Relaxed surfaces of CaIrO3 (C2/m)

Miller indices refer to the conventional cell with roughly a = 9.9 Å, b = 3.2 Å, c = 24.2 Å, beta = 102.1°. A slab's termination, or an adsorbate's site, needn't be the most stable one. Unless it was free, the lattice is the bulk crystal's, which may come from another functional.

A (31-5) slab (30 Ca, 30 Ir and 90 O atoms, net moment 8.9 μB), relaxed in r2SCAN with the first 57 atoms held:
150
Lattice="6.8837 0 0 -1.0478 24.9746 0 0 0 25.4027" pbc="T T F"
O -0.597 18.358 10.955
O 4.826 20.765 11.006
O 1.606 10.719 11.059
Ca 1.407 16.899 11.145
O 3.728 16.975 11.146
Ir 4.317 18.872 11.117
Ca 0.261 20.545 11.105
Ca 3.669 9.532 11.217
Ir -0.387 11.205 11.206
O 0.202 13.102 11.176
Ca 2.523 13.178 11.178
O 5.988 9.312 11.317
O 2.324 19.358 11.264
O 4.527 11.719 11.368
O 5.084 4.911 11.86
O -0.599 15.643 11.862
Ir 3.139 5.564 12.001
Ca 5.991 7.133 12.049
O 3.727 7.436 11.979
O 6.69 2.193 12.063
Ir 4.811 2.916 12.249
O 1.222 6.12 12.204
Ir 4.288 15.403 12.249
O 0.469 24.686 12.294
O 2.932 3.638 12.434
Ca 2.584 23.673 12.448
Ir 6.484 0.267 12.496
O 4.848 23.37 12.518
O 4.539 0.92 12.637
O 2.29 15.163 12.635
O 4.048 19.087 13.13
O 6.251 11.448 13.234
O 2.587 21.494 13.181
Ca 6.052 17.628 13.32
O 1.489 17.704 13.321
Ir 2.078 19.6 13.292
Ca 4.906 21.274 13.28
Ca 1.43 10.261 13.392
Ir 4.258 11.934 13.381
O 4.847 13.831 13.351
Ca 0.284 13.907 13.353
O 0.085 20.087 13.439
O 3.749 10.041 13.492
O 2.288 12.448 13.543
O 2.845 5.64 14.035
O 4.046 16.372 14.037
O 4.451 2.922 14.238
Ir 0.9 6.293 14.176
Ca 3.752 7.862 14.224
O 1.488 8.164 14.154
Ir 2.572 3.645 14.424
O 5.867 6.849 14.379
Ir 2.049 16.132 14.424
O 6.162 0.44 14.469
O 0.693 4.367 14.609
Ca 0.345 24.402 14.623
Ir 4.245 0.996 14.671
O 2.111 13.75 6.335
O 2.069 2.826 6.86
O 3.672 0.16 7.352
O 1.852 5.266 7.546
O 2.021 21.787 7.484
Ir 1.931 1.035 7.65
Ir 0.577 3.905 7.575
O 5.683 4.58 7.878
Ir 1.567 13.595 7.94
O 0.144 1.993 8.023
Ca -0.24 21.983 7.968
O 4.483 22.705 8.088
Ir 2.667 23.417 8.103
Ca 3.544 3.684 8.236
O -0.265 13.752 8.327
O 0.673 24.095 8.308
Ca 2.563 19.797 8.771
O 0.279 19.972 8.847
O 3.877 10.042 8.922
O 5.975 16.268 8.934
O 1.625 17.658 8.852
Ca 6.022 8.803 9.046
O 2.571 12.392 9.002
Ca 3.645 16.312 8.999
Ir -0.276 18.096 9.035
O 1.456 8.571 9.096
Ir 1.957 10.402 9.109
Ca 4.913 12.211 9.06
O 4.566 18.587 9.114
O -0.036 10.949 9.204
Ca 1.525 6.372 9.548
O 0.429 4.078 9.599
O 1.591 14.784 9.611
O 1.962 1.38 9.665
O 6.14 6.698 9.748
Ir 5.44 4.856 9.861
Ir 0.077 2.109 10.019
O 3.524 5.321 10.038
O 2.584 23.811 9.992
Ir -0.407 14.705 10.061
O 5.058 2.882 10.206
O 0.165 22.526 10.281
Ca 4.793 22.933 10.296
Ir 0.653 24.41 10.295
O 4.476 14.477 10.403
O 6.685 0.145 10.471
O 2.562 24.101 14.694
O 2.311 1.668 14.794
O 0.096 15.918 14.81
O 1.776 19.814 15.298
O 3.993 12.151 15.426
Ir -0.228 20.315 15.449
O 0.255 22.224 15.364
O 2.565 14.547 15.523
Ca 4.858 14.592 15.48
O -0.746 18.394 15.475
O 4.697 20.73 15.476
Ca 2.619 22.003 15.458
Ir 1.992 12.628 15.559
O 1.492 10.7 15.725
Ca 6.053 10.873 15.669
O 0.035 13.124 15.705
Ca 3.838 18.375 15.655
O 0.613 6.324 16.221
Ir 5.479 6.965 16.316
O 1.796 17.092 16.282
O 2.194 3.603 16.416
Ca 1.527 8.48 16.428
O 6.139 8.735 16.43
O 3.694 7.547 16.529
O 3.838 1.136 16.635
Ir 0.309 4.296 16.551
Ir -0.267 16.757 16.587
O 5.469 5.098 16.704
Ir 1.948 1.628 16.76
Ca 5.872 0.232 16.941
O 4.772 16.547 16.911
O 0.15 2.392 17.038
O 0.178 24.828 17.047
O -0.575 20.507 17.454
O 1.697 12.976 17.567
Ir -0.323 13.435 17.629
Ca 2.677 15.344 17.601
Ca 1.48 19.401 17.564
Ca 0.249 22.644 17.636
O 4.801 22.922 17.571
Ca 3.753 11.977 17.74
Ir 4.262 21.094 17.672
O 2.307 21.576 17.748
O 5.929 11.613 17.811
O 4.686 13.963 17.826
O 0.311 15.32 17.782
O 3.701 19.306 17.788
